Relaxed surfaces of Ba4Al6O13 (R32)

Miller indices refer to the conventional cell with roughly a = 5.2 Å, c = 47.6 Å. A slab's termination, or an adsorbate's site, needn't be the most stable one. Unless it was free, the lattice is the bulk crystal's, which may come from another functional.

A (0001) slab (6 Al, 4 Ba and 13 O atoms), relaxed in r2SCAN:
23
Lattice="5.1873 0 0 -2.5937 4.4924 0 0 0 29.3367" pbc="T T F"
O 0 0 7.915
Ba 0 2.995 8.178
Al 0 0 9.644
O 1.679 0.08 10.214
O 4.279 1.414 10.214
O 1.823 2.999 10.214
Al 2.594 1.497 10.698
O 2.594 1.497 12.441
Ba 0 2.995 12.45
Al 2.594 1.497 14.184
O 1.679 0.086 14.668
O 4.273 1.411 14.668
O 1.828 2.995 14.668
Al 0 0 15.153
O 0 0 16.896
Ba 0 2.995 16.886
Al 0 0 18.639
O 1.685 0.083 19.122
O 4.272 1.418 19.122
O 1.823 2.991 19.122
Al 2.594 1.497 19.693
Ba 0 2.995 21.158
O 2.594 1.497 21.422

A (10-11) slab (36 Al, 24 Ba and 78 O atoms), relaxed in r2SCAN with the first 52 atoms held:
138
Lattice="10.3746 0 0 -2.5937 15.9232 0 0 0 29.2173" pbc="T T F"
O -0.749 4.858 12.168
O 4.438 4.858 12.168
Ba 2.594 2.635 12.372
Ba 7.781 2.635 12.372
O 4.421 0.422 12.581
O 9.608 0.422 12.581
Ba 0 14.133 12.79
Ba 5.187 14.133 12.79
O 1.845 11.91 12.995
O 7.032 11.91 12.995
Ba 0 9.863 13.194
Ba 5.187 9.863 13.194
O 0 7.302 13.436
O 5.187 7.302 13.436
Al 0 5.555 13.601
Al 5.187 5.555 13.601
O 1.666 5.008 13.75
O 6.854 5.008 13.75
Al 0 0.083 14.118
Al 5.187 0.083 14.118
O 1.68 0.571 14.157
O 6.867 0.571 14.157
O 2.594 14.272 14.281
O 7.781 14.272 14.281
Al 2.594 12.537 14.445
Al 7.781 12.537 14.445
O -0.917 12.061 14.594
O 4.27 12.061 14.594
O 4.27 5.13 15.042
O 9.457 5.13 15.042
Al 2.594 4.653 15.19
Al 7.781 4.653 15.19
O 2.594 2.919 15.354
O 7.781 2.919 15.354
O 4.274 0.696 15.479
O 9.461 0.696 15.479
Al 2.594 1.184 15.518
Al 7.781 1.184 15.518
O 1.666 12.183 15.885
O 6.854 12.183 15.885
Al 0 11.636 16.035
Al 5.187 11.636 16.035
O 0 9.889 16.2
O 5.187 9.889 16.2
Ba 0 7.327 16.442
Ba 5.187 7.327 16.442
O 1.845 5.281 16.641
O 7.032 5.281 16.641
Ba 0 3.058 16.845
Ba 5.187 3.058 16.845
O 1.827 0.845 17.054
O 7.014 0.845 17.054
O 7.785 0.277 7.962
Ba 9.732 1.681 8.033
O 1.328 0.038 8.232
Ba 7.899 13.648 8.355
O -0.96 11.352 8.603
Ba 2.477 14.039 8.712
Ba 7.52 9.573 8.911
O 4.921 10.524 8.869
Ba 2.76 9.358 8.999
O 5.003 13.551 9.088
O 9.383 4.489 9.184
O 4.254 4.426 9.333
Al 5.223 15.311 9.427
Al 8.003 5.44 9.483
O 7.939 7.118 9.451
Al 2.838 5.273 9.63
O 2.712 6.957 9.638
Al -0.222 15.664 9.585
O 4.062 0.205 9.676
O -0.073 13.859 9.703
Al 5.21 11.951 9.838
Al -0.072 12.078 9.898
O 1.677 11.706 10.046
O 6.855 15.499 10.023
O 6.934 11.916 10.202
O 1.615 4.468 10.517
O 6.888 4.732 10.566
O -0.276 2.357 10.725
Al -0.085 4.111 10.657
Al 5.25 4.125 10.721
O 3.996 15.642 10.682
Al 5.139 0.711 10.97
O 1.673 0.291 11.105
Al -0.025 0.635 11.063
O 5.432 2.431 11.105
O 4.234 11.959 11.329
Al 2.604 11.332 11.527
O -0.846 11.795 11.471
Al 7.834 11.325 11.573
O 2.665 9.575 11.703
O 7.74 9.568 11.699
Ba 7.769 7.046 12.136
Ba 2.615 7.049 12.233
Ba 2.695 14.49 17.251
Ba 7.837 14.538 17.294
Ba 2.617 10.155 17.484
Ba 7.788 10.164 17.486
O -0.7 12.281 17.534
O 4.514 12.297 17.544
O 2.833 7.616 17.807
O 7.791 7.588 17.984
Al 7.826 5.827 18.082
Al 2.602 5.892 18.1
O 9.477 5.237 18.196
O 4.165 5.123 18.373
O 0.268 14.699 18.481
Al 2.649 0.487 18.601
Al 7.75 0.553 18.639
O 9.416 1.128 18.735
O 5.178 14.752 18.658
O 4.221 1.299 18.776
Al 0.129 13.018 18.949
Al 5.26 13.044 19.006
O 1.791 12.483 19.081
O 6.96 12.634 19.091
O 6.852 5.21 19.402
O 1.544 5.77 19.506
Al 0.207 1.785 19.79
Al -0.071 5.179 19.783
Al 5.13 5.174 19.848
O 1.668 1.009 19.938
O 6.865 1.445 19.905
Al 5.248 1.989 19.934
O 2.822 10.085 20.129
O 7.92 10.169 20.1
Al 2.945 11.768 20.119
Al 8.117 11.85 20.085
O -0.13 3.401 20.174
O 4.359 12.619 20.428
O -0.83 12.699 20.36
O 5.125 3.538 20.616
Ba 7.425 7.749 20.659
O 4.949 6.594 20.832
Ba 2.761 7.729 20.77
O 9.263 5.894 20.982
Ba 7.843 3.812 21.25

A (01-12) slab (36 Al, 24 Ba and 78 O atoms), relaxed in r2SCAN with the first 48 atoms held:
138
Lattice="10.3746 0 0 0 16.1331 0 0 0 29.0428" pbc="T T F"
O 4.421 15.299 12.314
O 9.608 15.299 12.314
Ba 2.594 1.35 12.727
Ba 7.781 1.35 12.727
Al 0 11.123 13.049
Al 5.187 11.123 13.049
O 4.438 3.543 13.147
O 9.626 3.543 13.147
O 1.676 10.624 13.06
O 6.864 10.624 13.06
O 0 12.835 13.373
O 5.187 12.835 13.373
Ba 2.594 5.564 13.523
Ba 7.781 5.564 13.523
Al 0 14.547 13.696
Al 5.187 14.547 13.696
O 1.68 15.005 13.869
O 6.867 15.005 13.869
O 2.594 8.092 14.001
O 7.781 8.092 14.001
Al 2.594 9.817 14.326
Al 7.781 9.817 14.326
O 4.26 10.383 14.335
O 9.447 10.383 14.335
O 1.666 3.248 14.708
O 6.854 3.248 14.708
Al 0 3.814 14.716
Al 5.187 3.814 14.716
O 0 5.539 15.042
O 5.187 5.539 15.042
O 4.274 14.759 15.174
O 9.461 14.759 15.174
Al 2.594 15.217 15.347
Al 7.781 15.217 15.347
Ba 0 8.067 15.52
Ba 5.187 8.067 15.52
O 2.594 0.796 15.67
O 7.781 0.796 15.67
O 1.845 10.088 15.896
O 7.032 10.088 15.896
Al 2.594 2.508 15.993
Al 7.781 2.508 15.993
O 4.27 3.007 15.983
O 9.457 3.007 15.983
Ba 0 12.281 16.316
Ba 5.187 12.281 16.316
O 1.827 14.465 16.729
O 7.014 14.465 16.729
O 7.244 0.575 8.209
Ba 5.362 2.142 8.372
Ba 9.273 2.132 8.512
O 4.256 10.815 8.629
O 9.44 11.043 8.626
O 7.218 3.799 8.731
O 1.737 4.554 8.762
Al 8.039 11.937 8.908
O 7.823 13.607 8.87
Ba 0.091 6.34 9.162
Al 3.007 11.788 9.168
Al 7.789 15.349 9.174
Ba 5.209 6.386 9.415
O 3.063 13.475 9.354
O 9.473 15.824 9.448
O 4.238 0.001 9.563
Al 2.924 15.101 9.742
Al 0.052 10.455 9.946
O 6.889 11.096 9.858
Al 5.29 10.394 9.979
O 1.672 11.133 9.954
O 0.185 8.709 10.115
O 4.255 3.883 10.227
Al 7.76 4.589 10.192
O 7.712 6.344 10.219
Al 2.593 4.552 10.258
O 5.375 8.673 10.259
O 9.451 4.139 10.379
O 6.891 15.409 10.739
O 2.839 6.238 10.811
O 1.663 15.54 10.77
Al 10.35 16.025 10.905
Al 5.312 16.069 10.98
O 10.303 1.613 11.235
Ba 2.648 8.776 11.215
Ba 7.905 8.804 11.161
O 5.466 1.618 11.405
O 4.437 11.041 11.433
O 9.635 10.995 11.462
Al 0.031 3.324 11.588
Al 5.214 3.341 11.591
O 1.718 3.759 11.601
O 6.805 4.059 11.588
Ba 7.771 13.146 11.929
Ba 2.562 12.993 12.186
Ba 5.16 0.641 16.86
Ba 10.359 0.483 17.11
O 4.311 9.865 17.436
O 9.392 9.56 17.46
Al 2.628 10.308 17.455
Al 7.806 10.288 17.451
O 1.855 2.634 17.582
O 7.029 2.593 17.609
O 8.064 12.011 17.642
Ba 5.24 4.854 17.829
O 2.537 12.02 17.797
Ba 0.127 4.824 17.88
Al 2.573 13.739 18.136
Al 7.905 13.694 18.061
O 5.432 7.391 18.239
O 4.258 14.234 18.271
O 9.485 14.353 18.304
O 1.667 9.499 18.662
O 7.971 4.957 18.785
O 10.317 7.285 18.83
Al 5.184 9.079 18.786
O 6.844 9.751 18.817
O 2.779 4.92 18.93
Al 10.354 9.04 18.854
O 4.265 2.495 19.09
Al 2.645 3.173 19.098
Al 7.882 3.236 19.064
O 9.479 2.529 19.185
Al 5.519 14.665 19.303
O 6.831 13.629 19.478
Ba 7.806 7.246 19.623
O 1.692 13.933 19.592
O 5.655 0.155 19.703
Al 5.597 1.843 19.883
Ba 2.682 7.29 19.881
Al 0.009 14.411 19.869
Al 0.258 1.69 20.133
O 0.046 0.02 20.173
O 4.32 9.085 20.277
O 9.813 9.828 20.316
O 1.657 2.586 20.417
O 6.848 2.817 20.414
Ba 1.494 11.495 20.534
Ba 7.957 11.488 20.669
O 9.84 13.053 20.836
